Relaxed structures from a DFT study of a vacancy of O at the head-to-tail 90° domain wall on (101) in tetragonal PbTiO3

They can include metastable forms and reference structures, such as a clean host or a free molecule. Learned potentials proposed many of the starting structures, and made any amorphous part.

The defect with the wall at one place (O155Pb52Ti52, charge +2), relaxed in r2SCAN+rVV10:
259
Lattice="5.7218 7.7498 0 -5.7218 7.7498 0 2.6089 -0.0001 37.0891" pbc="T T T"
O 1.298 1.939 0.424
O 1.298 5.813 0.425
O 1.298 9.688 0.424
O 1.298 13.563 0.424
O -1.558 5.813 0.484
O 4.165 5.813 0.482
O -1.558 9.688 0.483
O 4.164 9.688 0.483
O -0.104 3.876 1.85
O -0.104 7.75 1.85
O 5.619 7.751 1.849
O -0.103 11.625 1.849
Ti -0.295 1.938 2.089
Ti -0.295 5.813 2.09
Ti -0.295 9.688 2.089
Ti -0.294 13.563 2.089
Pb 2.468 3.876 2.206
Pb -3.253 7.751 2.207
Pb 2.468 7.75 2.206
Pb 2.469 11.625 2.207
O 1.247 1.938 3.28
O -1.611 5.813 3.297
O 1.246 5.813 3.282
O 4.111 5.813 3.296
O -1.611 9.688 3.296
O 1.247 9.688 3.28
O 4.111 9.688 3.296
O 1.247 13.563 3.28
O 2.571 3.876 4.699
O 2.571 7.75 4.699
O -3.151 7.751 4.699
O 2.571 11.625 4.699
Ti -3.411 5.813 4.941
Ti 2.31 5.813 4.942
Ti -3.413 9.689 4.942
Ti 2.308 9.687 4.942
Pb -0.671 3.876 5.033
Pb 5.051 7.75 5.029
Pb -0.672 7.75 5.033
Pb -0.671 11.626 5.029
O 1.011 1.938 6.141
O -1.842 5.813 6.134
O 1.015 5.813 6.147
O 3.879 5.813 6.131
O -1.843 9.688 6.133
O 1.011 9.688 6.141
O 3.878 9.688 6.133
O 1.014 13.563 6.142
O -0.526 3.875 7.563
O -0.526 7.751 7.563
O 5.199 7.75 7.557
O -0.523 11.625 7.557
Ti -0.8 1.935 7.782
Ti -0.798 5.813 7.789
Ti -0.8 9.691 7.782
Ti -0.797 13.563 7.783
Pb 1.938 3.887 7.883
Pb 1.938 7.739 7.883
Pb -3.783 7.75 7.874
Pb 1.939 11.625 7.874
O 0.786 1.938 8.978
O -2.089 5.813 8.997
O 0.782 5.813 8.995
O 3.634 5.813 8.991
O -2.089 9.691 8.995
O 0.786 9.687 8.978
O 3.632 9.685 8.995
O 0.788 13.563 8.982
O 2.097 3.881 10.413
O 2.097 7.745 10.413
O -3.607 7.751 10.408
O 2.115 11.625 10.408
Ti 1.839 1.945 10.612
Ti 1.839 9.681 10.612
Ti 1.846 13.563 10.618
Pb -1.149 3.854 10.694
Ti 1.823 5.813 10.657
Pb 4.561 7.732 10.724
Pb -1.149 7.772 10.694
Pb -1.16 11.643 10.724
O 0.555 1.921 11.837
O -2.28 5.813 11.825
O 3.417 5.813 11.826
O -2.302 9.682 11.825
O 0.555 9.705 11.837
O 3.42 9.694 11.825
O 0.564 13.563 11.844
O 0.515 5.813 11.87
O -0.968 3.887 13.237
O -0.968 7.739 13.237
O 4.751 7.758 13.242
O -0.97 11.618 13.242
Ti -1.141 5.813 13.388
Ti 4.51 5.813 13.5
Pb -4.262 7.836 13.464
Ti -1.24 9.671 13.467
Ti 4.482 9.704 13.467
Pb 1.46 11.54 13.464
Pb 1.538 3.87 13.595
Pb 1.538 7.756 13.595
O 0.353 1.947 14.65
O -2.532 5.813 14.676
O 0.351 5.813 14.655
O 3.19 5.813 14.671
O -2.528 9.68 14.684
O 0.353 9.679 14.65
O 3.194 9.696 14.684
O 0.338 13.563 14.701
Ti 1.862 13.563 15.941
O 1.684 3.874 16.074
O -4.112 7.717 16.112
O 1.684 7.752 16.074
O 1.61 11.659 16.112
Ti 1.43 1.889 16.319
Ti 1.44 5.813 16.327
Ti 1.43 9.737 16.319
Pb 4.111 7.793 16.415
Pb -1.611 11.583 16.415
Pb -1.426 3.785 16.502
Pb -1.426 7.841 16.502
O 0.099 1.965 17.495
O -2.793 5.813 17.498
O 0.112 5.813 17.502
O 3.037 5.813 17.499
O -2.726 9.691 17.483
O 0.099 9.662 17.495
O 2.996 9.684 17.483
O -1.455 3.865 18.913
O 4.278 7.725 18.887
O -1.455 7.761 18.912
O -1.444 11.651 18.887
Ti -1.641 5.813 19.209
Ti -1.634 9.723 19.214
Ti 4.088 9.653 19.214
Pb 1.086 3.864 19.321
Ti 3.987 5.813 19.262
Pb 1.086 7.762 19.321
Pb 6.882 7.772 19.339
Pb 1.16 11.603 19.338
O 5.613 5.813 20.197
O -0.151 5.813 20.337
O -0.123 9.703 20.326
O 5.598 9.674 20.326
O 2.711 1.948 20.379
O 2.674 5.813 20.449
O 2.711 9.678 20.379
O 2.716 13.563 20.386
O 6.987 7.747 21.733
O 1.265 11.629 21.733
O 1.242 3.872 21.778
O 1.242 7.754 21.778
Ti 1.448 13.563 22.044
Ti 1.436 1.948 22.056
Ti 1.42 5.813 22.083
Ti 1.436 9.678 22.056
Pb 4.401 3.864 22.212
Pb -1.332 7.751 22.199
Pb 4.401 7.762 22.212
Pb 4.39 11.625 22.199
O 2.771 1.939 23.22
O -0.114 5.813 23.22
O 5.622 5.813 23.183
O -0.092 9.705 23.212
O 2.771 9.688 23.22
O 5.63 9.671 23.212
O 2.761 13.563 23.223
O 2.749 5.813 23.251
O 4.314 3.877 24.628
O 4.314 7.749 24.628
O -1.405 7.753 24.633
O 4.317 11.623 24.633
Ti -1.174 5.813 24.937
Ti 4.544 5.813 24.924
Ti -1.174 9.685 24.933
Ti 4.548 9.691 24.933
Pb 1.8 3.877 25.062
Pb 1.8 7.749 25.062
Pb -3.926 7.752 25.062
Pb 1.796 11.624 25.062
O 3.002 1.94 26.09
O 0.149 5.813 26.094
O 3.007 5.813 26.095
O 5.871 5.813 26.076
O 0.147 9.69 26.092
O 3.002 9.686 26.09
O 5.869 9.686 26.092
O 3 13.563 26.09
O 1.696 3.876 27.517
O 1.696 7.751 27.517
O 7.417 7.75 27.511
O 1.696 11.626 27.511
Ti 1.939 1.939 27.799
Ti 1.94 5.813 27.8
Ti 1.939 9.688 27.799
Ti 1.939 13.563 27.798
Pb -0.808 3.876 27.929
Pb -0.808 7.751 27.929
Pb 4.912 7.751 27.926
Pb -0.81 11.626 27.926
O 3.253 1.937 28.968
O 0.381 5.813 28.961
O 3.253 5.813 28.971
O 6.101 5.813 28.956
O 0.381 9.689 28.96
O 3.253 9.689 28.968
O 6.103 9.687 28.96
O 3.252 13.563 28.968
O 4.797 3.876 30.384
O -0.924 7.751 30.386
O 4.797 7.75 30.384
O 4.798 11.625 30.386
Ti -0.678 5.813 30.662
Ti 5.042 5.813 30.66
Ti -0.679 9.688 30.661
Ti 5.043 9.688 30.661
Pb 2.299 3.876 30.781
Pb -3.423 7.751 30.782
Pb 2.299 7.751 30.781
Pb 2.299 11.626 30.782
O 3.481 1.938 31.829
O 0.635 5.813 31.835
O 3.481 5.813 31.829
O 6.356 5.813 31.832
O 0.634 9.689 31.834
O 3.481 9.688 31.829
O 6.356 9.688 31.834
O 3.481 13.563 31.829
O 2.168 3.876 33.253
O 2.168 7.751 33.253
O 7.89 7.75 33.252
O 2.168 11.625 33.252
Ti 2.408 1.938 33.518
Ti 2.408 5.813 33.518
Ti 2.408 9.688 33.518
Ti 2.409 13.563 33.518
Pb -0.326 3.875 33.627
Pb -0.326 7.751 33.627
Pb 5.396 7.75 33.627
Pb -0.326 11.626 33.627
O 3.72 1.938 34.705
O 0.845 5.813 34.687
O 3.72 5.813 34.705
O 6.566 5.813 34.686
O 0.845 9.688 34.686
O 3.72 9.688 34.705
O 6.567 9.688 34.686
O 3.72 13.563 34.705
O 5.236 3.876 36.097
O -0.486 7.751 36.097
O 5.236 7.75 36.097
O 5.236 11.625 36.097
Pb 2.684 3.876 36.445
Ti -0.301 5.813 36.369
Ti 5.42 5.813 36.369
Pb -3.038 7.75 36.445
Pb 2.684 7.75 36.445
Ti -0.301 9.688 36.369
Ti 5.42 9.688 36.369
Pb 2.684 11.625 36.445

The defect with the wall at one place (O155Pb52Ti52, charge +2), relaxed in r2SCAN+rVV10:
259
Lattice="5.7218 7.7498 0 -5.7218 7.7498 0 2.3966 -0.0001 37.0891" pbc="T T T"
O 1.096 1.939 0.422
O 1.096 5.813 0.423
O 1.096 9.688 0.422
O 1.096 13.563 0.422
O -1.759 5.813 0.481
O 3.963 5.813 0.48
O -1.759 9.688 0.481
O 3.963 9.688 0.481
O -0.303 3.876 1.848
O -0.303 7.75 1.848
O 5.419 7.751 1.848
O -0.303 11.625 1.848
Ti -0.495 1.938 2.089
Ti -0.496 5.813 2.09
Ti -0.495 9.688 2.089
Ti -0.494 13.563 2.088
Pb 2.267 3.876 2.206
Pb -3.454 7.751 2.207
Pb 2.267 7.75 2.206
Pb 2.268 11.625 2.207
O 1.048 1.938 3.278
O -1.811 5.813 3.296
O 1.047 5.813 3.28
O 3.911 5.813 3.295
O -1.81 9.688 3.295
O 1.048 9.688 3.278
O 3.912 9.688 3.295
O 1.048 13.563 3.279
O 2.374 3.876 4.697
O -3.348 7.751 4.697
O 2.374 7.75 4.697
O 2.374 11.625 4.697
Ti -3.607 5.813 4.941
Ti 2.114 5.813 4.941
Ti -3.609 9.689 4.941
Ti 2.112 9.687 4.941
Pb -0.868 3.876 5.034
Pb 4.855 7.75 5.029
Pb -0.867 7.75 5.034
Pb -0.867 11.626 5.029
O 0.815 1.938 6.139
O -2.038 5.813 6.133
O 0.819 5.813 6.145
O 3.684 5.813 6.13
O -2.039 9.688 6.132
O 0.815 9.688 6.139
O 3.683 9.688 6.131
O 0.818 13.563 6.141
O -0.719 3.875 7.561
O -0.719 7.751 7.561
O 5.006 7.75 7.556
O -0.716 11.626 7.556
Ti -0.99 5.813 7.788
Ti 4.733 5.813 7.783
Ti -0.992 9.691 7.781
Ti 4.73 9.685 7.781
Pb 1.747 3.887 7.882
Pb 1.747 7.739 7.882
Pb -3.975 7.75 7.874
Pb 1.747 11.625 7.874
O 0.595 1.939 8.976
O -2.281 5.813 8.996
O 0.59 5.813 8.993
O 3.442 5.813 8.99
O -2.281 9.691 8.994
O 0.595 9.687 8.976
O 3.441 9.685 8.994
O 0.596 13.563 8.981
O 1.907 3.882 10.41
O 1.907 7.744 10.41
O -3.797 7.751 10.406
O 1.925 11.625 10.406
Ti 1.651 1.945 10.61
Ti 1.651 9.681 10.61
Ti 1.657 13.563 10.618
Pb -1.338 3.855 10.697
Ti 1.634 5.813 10.655
Pb 4.373 7.733 10.724
Pb -1.338 7.771 10.697
Pb -1.349 11.643 10.724
O 0.366 1.921 11.834
O -2.47 5.813 11.824
O 3.227 5.813 11.826
O -2.492 9.683 11.825
O 0.366 9.704 11.834
O 3.23 9.693 11.825
O 0.375 13.563 11.843
O 0.326 5.813 11.866
O -1.158 3.887 13.236
O -1.158 7.739 13.236
O 4.567 7.757 13.24
O -1.155 11.619 13.24
Ti -1.332 5.813 13.392
Ti 4.322 5.813 13.497
Pb -4.447 7.839 13.461
Ti -1.428 9.673 13.467
Ti 4.294 9.703 13.467
Pb 1.274 11.537 13.461
Pb 1.35 3.873 13.596
Pb 1.35 7.753 13.596
O 0.168 1.947 14.646
O 0.168 9.679 14.646
O -2.722 5.813 14.679
O 0.163 5.813 14.65
O 3.007 5.813 14.672
O -2.711 9.684 14.686
O 3.011 9.692 14.687
O 0.152 13.563 14.702
Ti 1.664 13.563 15.935
O 1.495 3.874 16.072
O -4.291 7.72 16.107
O 1.495 7.752 16.072
O 1.43 11.656 16.107
Ti 1.23 1.892 16.317
Ti 1.24 5.813 16.33
Ti 1.23 9.734 16.317
Pb 3.91 7.788 16.429
Pb -1.812 11.588 16.429
Pb -1.633 3.786 16.512
Pb -1.633 7.84 16.512
O -0.094 1.96 17.489
O -2.991 5.813 17.503
O -0.086 5.813 17.496
O 2.833 5.813 17.509
O -2.922 9.696 17.488
O -0.094 9.666 17.489
O 2.8 9.68 17.488
O 4.059 3.904 18.912
O 4.058 7.722 18.912
O -1.674 7.762 18.926
O 4.048 11.614 18.926
Ti -1.909 5.813 19.219
Ti -1.897 9.718 19.227
Ti 3.825 9.658 19.227
Pb 0.819 3.872 19.336
Ti 3.738 5.813 19.285
Pb 0.819 7.754 19.336
Pb 6.598 7.781 19.355
Pb 0.877 11.595 19.355
O 5.373 5.813 20.256
O -0.352 9.705 20.343
O 5.37 9.671 20.343
O 2.475 1.944 20.385
O -0.381 5.813 20.353
O 2.475 9.682 20.385
O 2.478 13.563 20.393
O 2.43 5.813 20.461
O 6.705 7.748 21.737
O 0.983 11.628 21.737
O 0.956 3.87 21.782
O 0.956 7.756 21.782
Ti 0.999 13.563 22.048
Ti 0.993 1.948 22.069
Ti 0.989 5.813 22.079
Ti 0.993 9.678 22.069
Pb 3.869 3.86 22.221
Pb -1.86 7.742 22.201
Pb 3.869 7.766 22.222
Pb 3.861 11.634 22.201
O 2.409 1.937 23.207
O -0.483 5.813 23.23
O 2.386 5.813 23.235
O 5.25 5.813 23.199
O -0.463 9.705 23.228
O 2.408 9.689 23.207
O 5.259 9.671 23.228
O 2.394 13.563 23.203
O 3.891 3.876 24.623
O 3.891 7.75 24.623
O -1.827 7.752 24.624
O 3.895 11.624 24.624
Ti -1.613 5.813 24.927
Ti 4.1 5.813 24.919
Ti -1.618 9.683 24.927
Ti 4.104 9.693 24.927
Pb 1.347 3.878 25.058
Pb 1.347 7.748 25.058
Pb 7.066 7.749 25.056
Pb 1.344 11.627 25.056
O 2.567 1.939 26.084
O -0.288 5.813 26.089
O 2.573 5.813 26.089
O 5.433 5.813 26.073
O -0.292 9.688 26.088
O 2.567 9.687 26.084
O 5.43 9.688 26.088
O 2.566 13.563 26.081
O 1.261 3.876 27.507
O 1.261 7.75 27.507
O 6.981 7.75 27.502
O 1.26 11.626 27.502
Ti 1.502 1.938 27.793
Ti 1.504 5.813 27.796
Ti 1.502 9.688 27.793
Ti 1.503 13.563 27.792
Pb 4.475 3.875 27.921
Pb -1.246 7.751 27.924
Pb 4.475 7.751 27.921
Pb 4.476 11.625 27.924
O 2.818 1.937 28.96
O -0.052 5.813 28.956
O 2.818 5.813 28.964
O 5.669 5.813 28.951
O -0.052 9.689 28.955
O 2.818 9.689 28.96
O 5.67 9.687 28.955
O 2.818 13.563 28.959
O 4.368 3.876 30.38
O -1.353 7.751 30.381
O 4.368 7.751 30.38
O 4.369 11.625 30.381
Ti -1.105 5.813 30.659
Ti 4.615 5.813 30.657
Ti -1.106 9.688 30.658
Ti 4.616 9.688 30.658
Pb 1.872 3.876 30.779
Pb 1.872 7.751 30.779
Pb 7.593 7.75 30.779
Pb 1.871 11.626 30.779
O 3.055 1.938 31.824
O 0.208 5.813 31.831
O 3.055 5.813 31.825
O 5.93 5.813 31.828
O 0.208 9.689 31.83
O 3.055 9.688 31.824
O 5.93 9.687 31.83
O 3.055 13.563 31.824
O 1.747 3.876 33.25
O 1.747 7.751 33.25
O 7.469 7.75 33.249
O 1.747 11.626 33.249
Ti 1.988 1.938 33.517
Ti 1.988 5.813 33.517
Ti 1.988 9.688 33.517
Ti 1.988 13.563 33.517
Pb 4.975 3.876 33.626
Pb -0.747 7.751 33.627
Pb 4.975 7.75 33.626
Pb 4.975 11.625 33.626
O 3.301 1.938 34.701
O 0.426 5.813 34.684
O 3.301 5.813 34.702
O 6.148 5.813 34.683
O 0.426 9.688 34.684
O 3.301 9.688 34.701
O 6.148 9.688 34.684
O 3.301 13.563 34.701
O 4.821 3.876 36.095
O -0.901 7.751 36.095
O 4.821 7.75 36.095
O 4.821 11.625 36.095
Pb 2.267 3.876 36.445
Ti -0.717 5.813 36.369
Ti 5.005 5.813 36.369
Pb 2.267 7.75 36.445
Pb 7.989 7.75 36.445
Ti -0.717 9.688 36.369
Ti 5.005 9.688 36.369
Pb 2.267 11.625 36.445

The defect with the wall at one place (O155Pb52Ti52, charge +2), relaxed in r2SCAN+rVV10:
259
Lattice="5.7218 7.7498 0 -5.7218 7.7498 0 2.1353 -0.0001 37.0891" pbc="T T T"
O 1.081 1.938 0.422
O 1.082 5.813 0.422
O 1.081 9.688 0.422
O 1.081 13.563 0.422
O -1.773 5.813 0.481
O 3.95 5.813 0.48
O -1.773 9.688 0.48
O 3.949 9.688 0.48
O -0.315 3.876 1.847
O -0.315 7.75 1.847
O 5.407 7.751 1.847
O -0.315 11.625 1.847
Ti -0.508 1.938 2.086
Ti -0.509 5.813 2.087
Ti -0.508 9.688 2.086
Ti -0.508 13.563 2.086
Pb 2.252 3.876 2.203
Pb -3.47 7.751 2.203
Pb 2.252 7.75 2.203
Pb 2.252 11.625 2.203
O 1.037 1.938 3.277
O -1.822 5.813 3.296
O 1.035 5.813 3.279
O 3.9 5.813 3.294
O -1.821 9.688 3.295
O 1.037 9.688 3.277
O 3.901 9.688 3.295
O 1.036 13.563 3.277
O 2.365 3.876 4.695
O -3.356 7.751 4.696
O 2.365 7.75 4.696
O 2.365 11.625 4.696
Ti -3.615 5.813 4.937
Ti 2.106 5.813 4.938
Ti -3.618 9.689 4.937
Ti 2.104 9.687 4.937
Pb -0.876 3.876 5.029
Pb 4.846 7.75 5.025
Pb -0.876 7.75 5.029
Pb -0.875 11.626 5.025
O 0.808 1.938 6.138
O -2.045 5.813 6.131
O 0.813 5.813 6.144
O 3.677 5.813 6.128
O -2.046 9.688 6.13
O 0.808 9.688 6.138
O 3.676 9.688 6.13
O 0.812 13.563 6.139
O -0.723 3.875 7.559
O -0.723 7.751 7.559
O 5.002 7.75 7.553
O -0.72 11.626 7.553
Ti -0.994 5.813 7.784
Ti 4.729 5.813 7.779
Ti -0.996 9.691 7.777
Ti 4.726 9.685 7.777
Pb 1.743 3.887 7.877
Pb 1.743 7.739 7.877
Pb -3.978 7.751 7.869
Pb 1.744 11.625 7.869
O 0.592 1.939 8.973
O -2.284 5.813 8.993
O 0.587 5.813 8.991
O 3.439 5.813 8.987
O -2.284 9.691 8.991
O 0.592 9.687 8.973
O 3.438 9.685 8.991
O 0.593 13.563 8.979
O 1.908 3.882 10.407
O 1.907 7.744 10.407
O -3.796 7.751 10.403
O 1.926 11.625 10.403
Ti 1.652 1.946 10.605
Ti 1.634 5.813 10.649
Ti 1.651 9.68 10.605
Ti 1.658 13.563 10.612
Pb -1.337 3.854 10.69
Pb 4.374 7.733 10.717
Pb -1.337 7.772 10.69
Pb -1.348 11.643 10.717
O 0.369 1.921 11.831
O -2.467 5.813 11.819
O 3.229 5.813 11.822
O -2.489 9.683 11.821
O 0.369 9.705 11.831
O 3.233 9.693 11.821
O 0.378 13.563 11.84
O 0.327 5.813 11.863
O -1.153 3.886 13.232
O -1.153 7.74 13.232
O 4.573 7.757 13.235
O -1.149 11.619 13.235
Ti -1.325 5.813 13.383
Ti 4.327 5.813 13.489
Pb -4.441 7.841 13.454
Ti -1.422 9.673 13.461
Ti 4.299 9.703 13.461
Pb 1.281 11.535 13.454
Pb 1.357 3.873 13.592
Pb 1.357 7.753 13.592
O 0.173 1.946 14.644
O 0.168 5.813 14.647
O 0.173 9.68 14.644
O -2.715 5.813 14.671
O 3.015 5.813 14.667
O -2.705 9.685 14.68
O 3.017 9.691 14.68
O 0.159 13.563 14.699
Ti 1.67 13.563 15.925
O 1.505 3.874 16.067
O -4.278 7.719 16.104
O 1.505 7.752 16.067
O 1.444 11.657 16.104
Ti 1.239 1.891 16.311
Ti 1.249 5.813 16.327
Ti 1.24 9.735 16.311
Pb 3.92 7.785 16.422
Pb -1.802 11.591 16.422
Pb -1.62 3.788 16.503
Pb -1.62 7.839 16.503
O -0.077 1.958 17.49
O -2.974 5.813 17.493
O -0.073 5.813 17.495
O 2.841 5.813 17.505
O -2.905 9.699 17.477
O -0.077 9.668 17.49
O 2.817 9.677 17.477
O -1.657 3.864 18.92
O 4.077 7.717 18.91
O -1.657 7.762 18.92
O -1.645 11.659 18.91
Ti -1.915 5.813 19.2
Ti -1.899 9.717 19.21
Ti 3.822 9.659 19.21
Pb 0.813 3.872 19.348
Ti 3.734 5.813 19.282
Pb 0.813 7.754 19.348
Pb 6.587 7.785 19.369
Pb 0.865 11.591 19.369
O 5.369 5.813 20.299
O 2.484 1.939 20.355
O -0.375 5.813 20.367
O 2.428 5.813 20.442
O -0.348 9.707 20.356
O 2.484 9.687 20.355
O 5.374 9.669 20.356
O 2.486 13.563 20.365
O 0.914 3.867 21.796
O 6.662 7.748 21.753
O 0.914 7.759 21.796
O 0.94 11.628 21.753
Ti 0.758 1.945 22.1
Ti 0.758 5.813 22.094
Ti 0.758 9.681 22.1
Ti 0.759 13.563 22.072
Pb 3.52 3.863 22.219
Pb -2.199 7.739 22.194
Pb 3.52 7.763 22.219
Pb 3.523 11.637 22.194
O 2.265 1.931 23.209
O 2.252 5.813 23.227
O 5.106 5.813 23.237
O 2.265 9.695 23.209
O 2.254 13.563 23.198
O -0.62 5.813 23.263
O -0.611 9.702 23.266
O 5.11 9.674 23.266
O 3.664 3.875 24.635
O -2.052 7.75 24.634
O 3.664 7.751 24.635
O 3.67 11.626 24.634
Ti -1.886 5.813 24.925
Ti 3.823 5.813 24.922
Ti -1.894 9.682 24.929
Ti 3.828 9.694 24.929
Pb 1.053 3.878 25.07
Pb 1.053 7.748 25.07
Pb 6.773 7.746 25.067
Pb 1.051 11.63 25.067
O 2.309 1.937 26.09
O -0.547 5.813 26.093
O 2.314 5.813 26.095
O 5.175 5.813 26.08
O -0.551 9.687 26.095
O 2.309 9.689 26.09
O 5.171 9.689 26.095
O 2.31 13.563 26.086
O 0.99 3.876 27.506
O 6.709 7.75 27.501
O 0.99 7.75 27.506
O 0.987 11.626 27.501
Ti 1.224 1.938 27.794
Ti 1.225 5.813 27.798
Ti 1.224 9.688 27.794
Ti 1.225 13.563 27.792
Pb 4.196 3.875 27.916
Pb -1.526 7.751 27.918
Pb 4.196 7.751 27.916
Pb 4.196 11.625 27.918
O 2.541 1.936 28.961
O -0.326 5.813 28.958
O 2.541 5.813 28.965
O 5.394 5.813 28.953
O -0.327 9.689 28.956
O 2.541 9.69 28.961
O 5.395 9.687 28.956
O 2.541 13.563 28.96
O 4.089 3.875 30.379
O -1.632 7.75 30.381
O 4.088 7.751 30.379
O 4.089 11.625 30.381
Ti -1.384 5.813 30.657
Ti 4.336 5.813 30.655
Ti -1.385 9.688 30.656
Ti 4.337 9.688 30.656
Pb 1.593 3.875 30.777
Pb 1.593 7.751 30.777
Pb 7.315 7.75 30.777
Pb 1.593 11.625 30.777
O 2.775 1.938 31.824
O -0.072 5.813 31.831
O 2.776 5.813 31.824
O 5.649 5.813 31.828
O -0.072 9.688 31.83
O 2.775 9.688 31.824
O 5.65 9.687 31.83
O 2.775 13.563 31.824
O 1.468 3.875 33.249
O 1.468 7.751 33.249
O 7.19 7.75 33.249
O 1.468 11.625 33.249
Ti 1.71 1.938 33.515
Ti 1.71 5.813 33.515
Ti 1.71 9.688 33.515
Ti 1.71 13.563 33.515
Pb 4.697 3.876 33.623
Pb -1.025 7.751 33.624
Pb 4.697 7.75 33.623
Pb 4.697 11.625 33.624
O 3.023 1.938 34.701
O 0.148 5.813 34.684
O 3.023 5.813 34.701
O 5.87 5.813 34.683
O 0.148 9.688 34.683
O 3.023 9.688 34.701
O 5.87 9.688 34.683
O 3.023 13.563 34.701
O 4.545 3.876 36.095
O -1.177 7.75 36.095
O 4.545 7.75 36.095
O 4.545 11.625 36.095
Pb 1.991 3.876 36.442
Ti -0.992 5.813 36.368
Ti 4.729 5.813 36.367
Pb 1.991 7.75 36.442
Pb 7.712 7.751 36.442
Ti -0.993 9.688 36.367
Ti 4.729 9.688 36.367
Pb 1.991 11.625 36.442
